Relaxed structures from a DFT study of these cases:
- pseudomorphic Ag on bare TiC(100)
- Ag (Fm-3m)

They can include metastable forms and reference structures, such as a clean host or a free molecule. Learned potentials proposed many of the starting structures, and made any amorphous part.

A clean slab (4 C and 4 Ti atoms), relaxed in r2SCAN+rVV10 with the first 4 atoms held:
8
Lattice="2.5421 -1.6947 0 1.6947 2.5421 0 0 0 28.5" pbc="T T F"
Ti 0 0 2
C 2.118 0.424 2
C 0 0 4.16
Ti 2.118 0.424 4.16
Ti 0 0 6.298
C 2.118 0.424 6.32
Ti 2.118 0.424 8.4
C 0 0 8.502

Whole layers (1 Ag, 4 C and 4 Ti atoms), relaxed in r2SCAN+rVV10 with the first 4 atoms held:
9
Lattice="2.5421 -1.6947 0 1.6947 2.5421 0 0 0 28.5" pbc="T T F"
Ti 0 0 2
C 2.118 0.424 2
C 0 0 4.16
Ti 2.118 0.424 4.16
Ti 0 0 6.291
C 2.118 0.424 6.329
Ti 2.118 0.424 8.405
C 0 0 8.491
Ag 0 0 10.746

Whole layers (1 Ag, 4 C and 4 Ti atoms), relaxed in r2SCAN+rVV10 with the first 4 atoms held:
9
Lattice="2.5421 -1.6947 0 1.6947 2.5421 0 0 0 28.5" pbc="T T F"
Ti 0 0 2
C 2.118 0.424 2
C 0 0 4.16
Ti 2.118 0.424 4.16
Ti 0 0 6.298
C 2.118 0.424 6.321
Ti 2.118 0.424 8.412
C 0 0 8.5
Ag 2.118 0.424 11.373

Whole layers (1 Ag, 4 C and 4 Ti atoms), relaxed in r2SCAN+rVV10 with the first 4 atoms held:
9
Lattice="2.5421 -1.6947 0 1.6947 2.5421 0 0 0 28.5" pbc="T T F"
Ti 0 0 2
C 2.118 0.424 2
C 0 0 4.16
Ti 2.118 0.424 4.16
Ti 0 0 6.292
C 2.118 0.424 6.325
Ti 2.118 0.424 8.402
C 0 0 8.528
Ag 1.271 -0.848 10.888

A clean slab (4 C and 4 Ti atoms), relaxed in PBEsol with the first 4 atoms held:
8
Lattice="2.5421 -1.6947 0 1.6947 2.5421 0 0 0 28.5" pbc="T T F"
Ti 0 0 2
C 2.118 0.424 2
C 0 0 4.16
Ti 2.118 0.424 4.16
Ti 0 0 6.276
C 2.118 0.424 6.293
Ti 2.118 0.424 8.355
C 0 0 8.464

Whole layers (1 Ag, 4 C and 4 Ti atoms), relaxed in PBEsol with the first 4 atoms held:
9
Lattice="2.5421 -1.6947 0 1.6947 2.5421 0 0 0 28.5" pbc="T T F"
Ti 0 0 2
C 2.118 0.424 2
C 0 0 4.16
Ti 2.118 0.424 4.16
Ti 0 0 6.271
C 2.118 0.424 6.304
C 0 0 8.445
Ti 2.118 0.424 8.366
Ag 0 0 10.634

A clean slab (4 C and 4 Ti atoms), relaxed in rev-vdW-DF2 with the first 4 atoms held:
8
Lattice="2.5421 -1.6947 0 1.6947 2.5421 0 0 0 28.5" pbc="T T F"
Ti 0 0 2
C 2.118 0.424 2
C 0 0 4.16
Ti 2.118 0.424 4.16
Ti 0 0 6.293
C 2.118 0.424 6.314
Ti 2.118 0.424 8.392
C 0 0 8.501

Whole layers (1 Ag, 4 C and 4 Ti atoms), relaxed in rev-vdW-DF2 with the first 4 atoms held:
9
Lattice="2.5421 -1.6947 0 1.6947 2.5421 0 0 0 28.5" pbc="T T F"
Ti 0 0 2
C 2.118 0.424 2
C 0 0 4.16
Ti 2.118 0.424 4.16
Ti 0 0 6.289
C 2.118 0.424 6.324
Ti 2.118 0.424 8.402
C 0 0 8.485
Ag 0 0 10.737

A clean slab (4 C and 4 Ti atoms), relaxed in RPBE with the first 4 atoms held:
8
Lattice="2.5421 -1.6947 0 1.6947 2.5421 0 0 0 28.5" pbc="T T F"
Ti 0 0 2
C 2.118 0.424 2
C 0 0 4.16
Ti 2.118 0.424 4.16
Ti 0 0 6.325
C 2.118 0.424 6.348
Ti 2.118 0.424 8.454
C 0 0 8.576

Whole layers (1 Ag, 4 C and 4 Ti atoms), relaxed in RPBE with the first 4 atoms held:
9
Lattice="2.5421 -1.6947 0 1.6947 2.5421 0 0 0 28.5" pbc="T T F"
Ti 0 0 2
C 2.118 0.424 2
C 0 0 4.16
Ti 2.118 0.424 4.16
Ti 0 0 6.32
C 2.118 0.424 6.359
Ti 2.118 0.424 8.465
C 0 0 8.563
Ag 0 0 10.902

Whole layers (2 Ag, 4 C and 4 Ti atoms), relaxed in r2SCAN+rVV10 with the first 4 atoms held:
10
Lattice="2.5421 -1.6947 0 1.6947 2.5421 0 0 0 28.5" pbc="T T F"
Ti 0 0 2
C 2.118 0.424 2
C 0 0 4.16
Ti 2.118 0.424 4.16
Ti 0 0 6.288
C 2.118 0.424 6.33
Ti 2.118 0.424 8.394
C 0 0 8.484
Ag 2.542 -1.694 10.689
Ag 2.117 0.425 12.47

Whole layers (2 Ag, 4 C and 4 Ti atoms), relaxed in r2SCAN+rVV10 with the first 4 atoms held:
10
Lattice="2.5421 -1.6947 0 1.6947 2.5421 0 0 0 28.5" pbc="T T F"
Ti 0 0 2
C 2.118 0.424 2
C 0 0 4.16
Ti 2.118 0.424 4.16
Ti 0 0 6.289
C 2.118 0.424 6.327
Ti 2.118 0.424 8.398
C 0 0 8.517
Ag 2.118 0.424 11.332
Ag 0 0 13.102

Whole layers (2 Ag, 4 C and 4 Ti atoms), relaxed in PBEsol with the first 4 atoms held:
10
Lattice="2.5421 -1.6947 0 1.6947 2.5421 0 0 0 28.5" pbc="T T F"
Ti 0 0 2
C 2.118 0.424 2
C 0 0 4.16
Ti 2.118 0.424 4.16
Ti 0 0 6.27
C 2.118 0.424 6.304
C 0 0 8.436
Ti 2.118 0.424 8.358
Ag 0 0 10.599
Ag 2.118 0.424 12.355

Whole layers (2 Ag, 4 C and 4 Ti atoms), relaxed in rev-vdW-DF2 with the first 4 atoms held:
10
Lattice="2.5421 -1.6947 0 1.6947 2.5421 0 0 0 28.5" pbc="T T F"
Ti 0 0 2
C 2.118 0.424 2
C 0 0 4.16
Ti 2.118 0.424 4.16
Ti 0 0 6.287
C 2.118 0.424 6.326
Ti 2.118 0.424 8.393
C 0 0 8.477
Ag 0 0 10.676
Ag 2.118 0.424 12.499

Whole layers (2 Ag, 4 C and 4 Ti atoms), relaxed in RPBE with the first 4 atoms held:
10
Lattice="2.5421 -1.6947 0 1.6947 2.5421 0 0 0 28.5" pbc="T T F"
Ti 0 0 2
C 2.118 0.424 2
C 0 0 4.16
Ti 2.118 0.424 4.16
Ti 0 0 6.314
C 2.118 0.424 6.36
Ti 2.118 0.424 8.451
C 0 0 8.556
Ag 0 0 10.806
Ag 2.118 0.424 12.732

Whole layers (3 Ag, 4 C and 4 Ti atoms), relaxed in r2SCAN+rVV10 with the first 4 atoms held:
11
Lattice="2.5421 -1.6947 0 1.6947 2.5421 0 0 0 28.5" pbc="T T F"
Ti 0 0 2
C 2.118 0.424 2
C 0 0 4.16
Ti 2.118 0.424 4.16
Ti 0 0 6.286
C 2.118 0.424 6.325
Ti 2.118 0.424 8.39
C 0 0 8.553
Ag 2.965 1.694 10.824
Ag 0.847 1.27 12.69
Ag 2.965 1.694 14.521

Whole layers (3 Ag, 4 C and 4 Ti atoms), relaxed in PBEsol with the first 4 atoms held:
11
Lattice="2.5421 -1.6947 0 1.6947 2.5421 0 0 0 28.5" pbc="T T F"
Ti 0 0 2
C 2.118 0.424 2
C 0 0 4.16
Ti 2.118 0.424 4.16
Ti 0 0 6.273
C 2.118 0.424 6.301
C 0 0 8.435
Ti 2.118 0.424 8.364
Ag 0 0 10.61
Ag 2.118 0.424 12.456
Ag 0 0 14.25

Whole layers (3 Ag, 4 C and 4 Ti atoms), relaxed in rev-vdW-DF2 with the first 4 atoms held:
11
Lattice="2.5421 -1.6947 0 1.6947 2.5421 0 0 0 28.5" pbc="T T F"
Ti 0 0 2
C 2.118 0.424 2
C 0 0 4.16
Ti 2.118 0.424 4.16
Ti 0 0 6.291
C 2.118 0.424 6.323
Ti 2.118 0.424 8.401
C 0 0 8.477
Ag 0 0 10.697
Ag 2.118 0.424 12.606
Ag 0 0 14.487

Whole layers (3 Ag, 4 C and 4 Ti atoms), relaxed in RPBE with the first 4 atoms held:
11
Lattice="2.5421 -1.6947 0 1.6947 2.5421 0 0 0 28.5" pbc="T T F"
Ti 0 0 2
C 2.118 0.424 2
C 0 0 4.16
Ti 2.118 0.424 4.16
Ti 0 0 6.319
C 2.118 0.424 6.357
Ti 2.118 0.424 8.459
C 0 0 8.557
Ag 0 0 10.836
Ag 2.118 0.424 12.865
Ag 0 0 14.874

Whole layers (3 Ag, 4 C and 4 Ti atoms), relaxed in r2SCAN+rVV10 with the first 4 atoms held:
11
Lattice="2.5421 -1.6947 0 1.6947 2.5421 0 0 0 28.5" pbc="T T F"
Ti 0 0 2
C 2.118 0.424 2
C 0 0 4.16
Ti 2.118 0.424 4.16
Ti 0 0 6.292
C 2.118 0.424 6.327
Ti 2.118 0.424 8.402
C 0 0 8.481
Ag 0 0 10.706
Ag 2.118 0.424 12.577
Ag 0 0 14.411
